Relaxed surfaces of Dy5Ga3O12 (Ia-3d)

Miller indices refer to the conventional cell with roughly a = 12.7 Å. A slab's termination, or an adsorbate's site, needn't be the most stable one. Unless it was free, the lattice is the bulk crystal's, which may come from another functional.

A (110) slab (40 Dy, 24 Ga and 96 O atoms), relaxed in r2SCAN with the first 92 atoms held:
160
Lattice="11.0244 0 0 -3.6748 10.3939 0 0 0 34.1671" pbc="T T F"
O 6.843 3.936 12.171
O 6.019 6.458 12.171
Ga 4.594 0.65 12.749
O 3.69 2.268 12.689
Dy 4.594 4.547 12.749
Dy 8.268 5.847 12.749
O -1.853 8.126 12.689
Ga -2.756 9.744 12.749
O 6.42 0.754 13.05
O 9.202 1.737 12.995
O 3.66 8.657 12.995
O 6.442 9.64 13.05
O 2.344 4.743 13.568
O -0.506 5.651 13.568
Dy 1.837 2.598 13.874
Dy 7.35 2.598 13.874
Dy 0 7.795 13.874
Dy 5.512 7.795 13.874
O 1.331 0.454 14.181
O 0.506 9.939 14.181
O 8.279 4.443 14.699
O 4.583 5.95 14.699
O 5.497 3.46 14.754
O 7.365 6.934 14.754
Dy 10.106 0.65 14.999
Ga -0.919 4.547 14.999
Ga 2.756 5.847 14.999
Dy 2.756 9.744 14.999
O -0.015 2.929 15.06
O 1.853 7.465 15.06
O 7.856 1.261 15.578
O 5.006 9.133 15.578
O 2.767 2.39 15.884
O -0.929 8.004 15.884
Dy 2.756 0 16.125
Ga 4.594 2.598 16.125
Dy 6.431 5.197 16.125
Ga -2.756 7.795 16.125
O 5.006 0.807 16.365
O -3.168 9.587 16.365
O -0.408 5.165 16.671
O 2.245 5.229 16.671
O 10.095 1.636 17.189
Ga 8.268 1.949 17.25
Dy 0.919 3.248 17.25
Dy 0.919 7.146 17.25
Ga 4.594 8.445 17.25
O 2.767 8.758 17.189
O 5.104 3.737 17.496
O 7.757 6.656 17.496
O 7.757 3.706 17.551
O 5.104 6.688 17.551
O 1.853 1.192 18.069
O -0.015 9.202 18.069
Dy 0 0 18.375
Dy 5.512 0 18.375
Dy -1.837 5.197 18.375
Dy 3.675 5.197 18.375
O 7.365 1.192 18.681
O 5.497 9.202 18.681
O 2.245 3.706 19.199
O -0.408 6.688 19.199
O -0.408 3.737 19.254
O 2.245 6.656 19.254
Ga 2.756 1.949 19.5
Dy 6.431 3.248 19.5
Dy 6.431 7.146 19.5
Ga -0.919 8.445 19.5
O 4.583 1.636 19.561
O -2.745 8.758 19.561
O 5.104 5.165 20.079
O 7.757 5.229 20.079
O 10.518 0.807 20.385
O 2.344 9.587 20.385
Dy 8.268 0 20.625
Ga -0.919 2.598 20.625
Dy 0.919 5.197 20.625
Ga 2.756 7.795 20.625
O 8.279 2.39 20.866
O 4.583 8.004 20.866
O 2.344 1.261 21.172
O -0.506 9.133 21.172
O 5.497 2.929 21.69
O 7.365 7.465 21.69
Dy 4.594 0.65 21.751
Ga 4.594 4.547 21.751
Ga 8.268 5.847 21.751
Dy -2.756 9.744 21.751
O -0.015 3.46 21.996
O 1.853 6.934 21.996
O 2.767 4.443 22.051
O -0.929 5.95 22.051
O 6.952 0.095 7.832
O 5.91 10.299 7.832
O -0.95 3.372 8.225
O 2.787 7.022 8.225
Ga 0.875 3.379 8.321
Ga 0.962 7.015 8.321
Dy 8.337 1.718 8.434
Dy 4.525 8.676 8.434
O 1.527 1.661 8.708
O 0.31 8.733 8.708
O 7.399 3.763 9.054
O 5.462 6.631 9.054
Dy 0.051 0.099 9.295
Dy 9.117 5.068 9.295
Dy 3.745 5.326 9.295
Dy 1.787 10.294 9.295
O 1.878 4.121 9.752
O -0.04 6.273 9.752
O 6.92 1.397 10.286
O 9.662 1.398 10.287
O 3.2 8.996 10.287
O 5.942 8.997 10.286
O 4.589 3.489 10.364
O 8.272 6.905 10.364
Ga 6.43 3.178 10.5
Ga 6.432 7.216 10.5
Dy 2.632 2.022 10.626
Dy -0.795 8.371 10.626
O 4.071 0.116 11.035
O -2.234 10.277 11.035
O -1.383 4.379 11.292
O 3.22 6.015 11.292
Ga 10.073 2.604 11.635
Dy 0.919 5.197 11.595
Ga 2.788 7.79 11.635
Dy 8.268 0 11.683
O 0.877 2.811 11.859
O 0.96 7.583 11.859
O 6.859 0.355 22.629
O 6.003 10.039 22.629
Dy 1.874 2.659 22.936
Dy -0.036 7.735 22.936
Dy 7.33 2.542 23.03
Dy 5.532 7.852 23.03
O 7.798 4.674 23.072
O 5.064 5.72 23.072
O 3.773 1.793 23.588
O -1.936 8.601 23.588
O 0.947 0.785 23.785
Ga 10.192 0.97 23.76
Ga 2.67 9.424 23.76
O 0.891 9.609 23.785
Dy -0.874 4.647 24.062
Dy 2.711 5.747 24.062
O 9.292 2.401 24.175
O 3.569 7.993 24.175
O 1.255 4.047 24.466
O 0.583 6.347 24.466
O 6.279 2.948 24.847
Dy 6.431 5.197 24.846
O 6.583 7.445 24.847
Dy 2.756 0 25.099
Ga 4.464 2.738 25.161
Ga -2.627 7.656 25.161
O 4.165 4.569 25.28
O 8.697 5.825 25.28
O 3.731 1.489 26.233
O -1.894 8.905 26.233

A (411) slab (80 Dy, 48 Ga and 192 O atoms), relaxed in r2SCAN with the first 140 atoms held:
320
Lattice="18.0028 0 0 -9.0014 19.0948 0 0 0 29.0641" pbc="T T F"
O 10.705 0.21 11.994
O 5.325 1.152 11.966
Ga 3.376 7.426 12.018
Dy 12.377 7.426 12.018
O -0.879 8.382 11.967
O -2.797 14.528 12.001
Ga -7.876 16.973 12.018
Dy 1.125 16.973 12.018
O -3.621 8.835 12.128
O 9.826 11.277 12.171
O 0.306 11.765 12.343
O 6.511 16.619 12.281
Ga 2.25 3.713 12.393
Ga 11.252 3.713 12.393
Dy 2.25 13.26 12.393
Dy 11.252 13.26 12.393
O 0.306 14.755 12.442
O 6.511 9.901 12.504
O 9.826 15.244 12.615
O -3.621 17.685 12.658
Dy 3.376 0 12.768
Ga 12.377 0 12.768
O 14.326 6.274 12.819
O 1.704 7.216 12.792
Dy 1.125 9.547 12.768
Ga 10.127 9.547 12.768
O -2.797 11.993 12.784
O -0.879 18.139 12.818
O -1.186 2.934 12.957
O 4.807 6.762 12.992
O 3.315 17.252 12.964
Dy 0 1.061 13.143
Dy 9.001 1.061 13.143
O 2.01 2.012 13.091
Dy -4.501 10.608 13.143
Dy 4.501 10.608 13.143
O 15.993 0.11 13.195
O 5.686 3.964 13.321
O 4.194 14.454 13.294
O -7.816 18.283 13.329
Ga 5.626 2.122 13.518
Dy 14.627 2.122 13.518
O 9.881 3.078 13.468
O 11.798 9.224 13.501
Ga -1.125 11.669 13.518
Dy 7.876 11.669 13.518
O 7.298 14 13.494
O -5.325 14.943 13.467
O 12.623 3.531 13.628
O -0.824 5.973 13.671
O 8.695 6.461 13.844
O 2.491 11.315 13.781
Dy -2.25 7.956 13.893
Dy 6.751 7.956 13.893
O 8.695 9.451 13.942
Ga -2.25 17.504 13.893
Ga 6.751 17.504 13.893
O 2.491 4.597 14.005
O -0.824 9.94 14.115
O -5.38 12.381 14.158
O 12.678 0.97 14.319
O 7.298 1.912 14.292
Ga -1.125 4.243 14.268
Dy 7.876 4.243 14.268
O 11.798 6.688 14.285
O 9.881 12.834 14.318
Dy -3.376 13.791 14.268
Ga 5.626 13.791 14.268
O 4.194 1.458 14.492
O 5.686 11.948 14.465
O 1.186 16.724 14.457
Dy 4.501 5.304 14.643
Dy 13.502 5.304 14.643
Dy 0 14.852 14.643
Dy 9.001 14.852 14.643
O -2.01 15.803 14.591
O 2.01 13.9 14.695
O 4.807 9.15 14.794
O -1.186 12.979 14.829
O -5.686 17.755 14.822
O 15.206 3.92 15.002
Dy 1.125 6.365 15.018
Ga 10.127 6.365 15.018
O 1.704 8.696 14.994
O -3.676 9.638 14.967
Ga -5.626 15.912 15.018
Dy 3.376 15.912 15.018
O 8.122 16.869 14.968
O 5.38 17.322 15.128
O 9.826 0.669 15.171
O 0.306 1.157 15.344
O 6.511 6.011 15.282
Dy 2.25 2.652 15.393
Dy 11.252 2.652 15.393
O 0.306 4.147 15.443
Ga 2.25 12.199 15.393
Ga 11.252 12.199 15.393
O -2.491 18.388 15.505
O 9.826 4.635 15.615
O 14.381 7.077 15.658
O 15.206 1.384 15.785
O -0.879 7.53 15.819
Ga 3.376 8.487 15.768
Dy 12.377 8.487 15.768
O 5.325 14.761 15.82
O -7.298 15.703 15.792
Dy -7.876 18.034 15.768
Ga 1.125 18.034 15.768
O 3.315 6.644 15.965
O 7.816 11.42 15.957
O -4.194 15.249 15.992
Dy 4.501 0 16.143
Dy 13.502 0 16.143
Dy 0 9.547 16.143
Dy 9.001 9.547 16.143
O 11.011 10.499 16.091
O 6.991 8.596 16.196
O 4.194 3.846 16.294
O 10.187 7.675 16.329
O -3.315 12.451 16.322
Dy 7.876 1.061 16.518
Ga 16.878 1.061 16.518
O 7.298 3.392 16.495
O 12.678 4.334 16.467
Ga -3.376 10.608 16.518
Dy 5.626 10.608 16.518
O 0.879 11.565 16.468
O 2.797 17.711 16.502
O 3.621 12.018 16.628
O 8.177 14.459 16.671
O 2.491 0.707 16.782
O -0.306 14.948 16.844
Ga -2.25 6.895 16.893
Ga 6.751 6.895 16.893
Dy -2.25 16.443 16.893
Dy 6.751 16.443 16.893
O -0.306 17.938 16.943
O 11.492 13.084 17.005
O 8.177 18.426 17.116
O 12.623 1.773 17.159
Ga 8.099 7.202 6.613
O 6.235 8.06 7.185
O 8.944 8.766 7.387
Dy 7.199 9.839 7.986
O 2.893 8.848 8.332
Dy 4.685 7.694 8.549
O -6.912 16.134 8.478
O -7.574 18.967 8.523
Dy 9.345 17.273 8.629
O 12.341 0.953 8.869
O -4.31 11.59 8.926
O 6.969 11.869 8.869
O 2.389 2.792 9.027
O 5.356 0.345 9.161
O 10.708 10.769 9.16
Dy -5.315 18.057 9.238
O 9.417 3.222 9.29
Ga 1.461 8.284 9.275
Dy 10.23 8.576 9.265
Ga 3.434 18.303 9.38
Dy 11.057 4.694 9.52
O 9.835 6.401 9.463
O 0.98 6.613 9.516
O 5.467 9.32 9.611
Ga -6.827 14.732 9.586
Ga 1.556 1.288 9.737
Dy 2.372 4.815 9.709
O 15.59 1.49 9.826
Ga 12.452 10.617 9.767
O 1.749 17.961 9.771
O 6.19 3.662 9.858
O 13.295 4.78 9.867
O 8.232 9.543 9.93
O -3.729 16.903 9.926
O 4.953 17.528 9.906
Dy 10.283 1.122 9.977
Dy 3.327 10.581 9.965
O -1.297 13.51 10.016
Dy 4.639 2.082 10.089
Dy 13.578 2.349 10.057
O 12.363 8.729 10.102
Dy 9.026 11.735 10.076
O 9.662 13.917 10.123
O -1.912 10.75 10.226
Dy 0.015 11.851 10.18
Ga 7.909 3.141 10.349
O 3.875 6.545 10.308
O 1.047 9.704 10.26
O 2.113 12.248 10.316
Ga 6.058 12.631 10.322
O 5.914 14.465 10.362
Dy -3.368 12.63 10.496
O 3.014 0.619 10.648
O -1.759 5.324 10.588
O -5.486 14.186 10.596
O 8.754 17.089 10.631
O -0.845 16.656 10.687
O 11.518 2.761 10.849
Dy -1.226 3.117 10.772
Dy -2.273 18.358 10.82
O 8.2 1.34 10.902
O 0.135 1.353 10.879
Ga 6.786 9.025 10.938
Dy 6.491 18.692 10.981
Ga -2.205 9.323 11.148
O 0.913 4.343 11.237
Ga 14.522 5.166 11.236
O 4.665 11.782 11.19
Ga -1.119 14.932 11.202
O -6.26 17.161 11.209
O 3.689 3.997 11.26
O 2.481 15.192 11.253
Dy 5.705 5.173 11.449
O 6.951 7.23 11.396
O -5.382 11.625 11.427
O 7.535 12.549 11.472
Dy 7.774 14.856 11.477
Dy 4.435 15.789 11.476
Dy -0.134 6.339 11.574
Dy 9.013 6.342 11.577
O 10.168 8.184 11.566
O 13.715 0.748 11.705
O 14.7 3.372 11.682
O 11.104 5.409 11.667
Dy -4.422 15.885 11.664
O 7.897 4.421 11.781
O 3.268 9.265 11.783
O 9.879 2.275 17.245
Dy 14.535 3.13 17.226
Dy -1.108 12.753 17.197
O 2.77 15.093 17.237
Ga 5.64 3.193 17.337
O -1.699 10.377 17.289
Ga 7.999 12.687 17.318
O 5.685 1.316 17.385
O 0.968 6.204 17.365
O 3.684 9.396 17.358
O -2.09 5.142 17.545
O 12.612 7.143 17.637
O 13.3 9.924 17.56
Dy 0.048 4.23 17.663
Dy 9.06 4.31 17.704
O 8.232 6.259 17.667
Dy 4.464 13.783 17.721
O 16.724 2.396 17.781
O 2.024 3.236 17.757
Dy -4.592 13.833 17.759
O -4.078 17.631 17.802
O 5.262 6.756 17.934
Dy 10.117 14.816 17.93
O -7.374 17.362 17.936
O 5.442 18.147 17.876
Ga 12.31 5.369 17.987
O 6.3 12.543 17.977
Ga 1.138 14.881 18.041
Dy 3.634 5.23 18.06
O 0.814 9.207 18.225
O 9.089 9.882 18.287
Dy 2.45 11.1 18.348
O -2.545 14.621 18.33
Ga 2.164 1.522 18.442
Ga 11.209 1.622 18.414
Dy 10.989 11.091 18.438
O 9.391 12.776 18.516
O 5.446 15.581 18.597
Ga -5.686 17.126 18.627
O 10.656 5.441 18.72
Ga 1.223 7.381 18.721
O -2.401 7.638 18.651
O 6.034 9.941 18.702
O 7.781 0.703 18.824
Dy 9.782 7.547 18.755
O 0.676 13.161 18.757
O -5.823 15.324 18.828
Dy 3.362 17.136 18.76
O 2.039 18.946 18.823
O 5.081 3.894 18.882
O 8.239 16.035 19.016
O 13.671 4.69 19.116
Dy 4.567 8.374 19.148
Dy 13.314 8.493 19.138
Dy 0.116 18.126 19.098
Dy 5.802 0.077 19.243
Dy 8.935 18.198 19.169
O 14.508 1.815 19.293
O 2.863 6.915 19.332
O 3.784 12.432 19.341
O 1.241 16.206 19.281
O 3.659 0.728 19.419
Dy -1.28 9.472 19.366
O -1.856 11.979 19.419
O -5.036 12.269 19.35
O 0.715 1.129 19.452
O 11.373 9.149 19.482
O -1.961 17.152 19.505
Ga 5.589 18.991 19.568
O -0.469 4.319 19.725
Ga 7.746 9.612 19.658
Dy -2.223 5.444 19.8
Ga -3.568 11.462 19.832
Ga 6.806 15.184 19.751
O 11.39 2.648 19.858
Ga -1.989 15.402 19.885
O 8.108 7.893 19.973
O -5.518 18.47 20.023
Dy 16.706 2.24 20.053
Dy 5.908 11.987 20.129
O 16.301 0.01 20.233
O 2.99 9.711 20.2
O 0.212 7.829 20.313
O -3.266 9.79 20.365
O 4.325 18.066 20.407
Dy 13.316 3.084 20.535
Dy -0.233 12.743 20.618
Ga 1.355 9.236 20.652
O 0.179 10.6 20.853
O 7.409 10.803 20.936
O 6.527 13.912 20.866
O 15.331 3.755 21.109
O -1.393 14.431 21.197
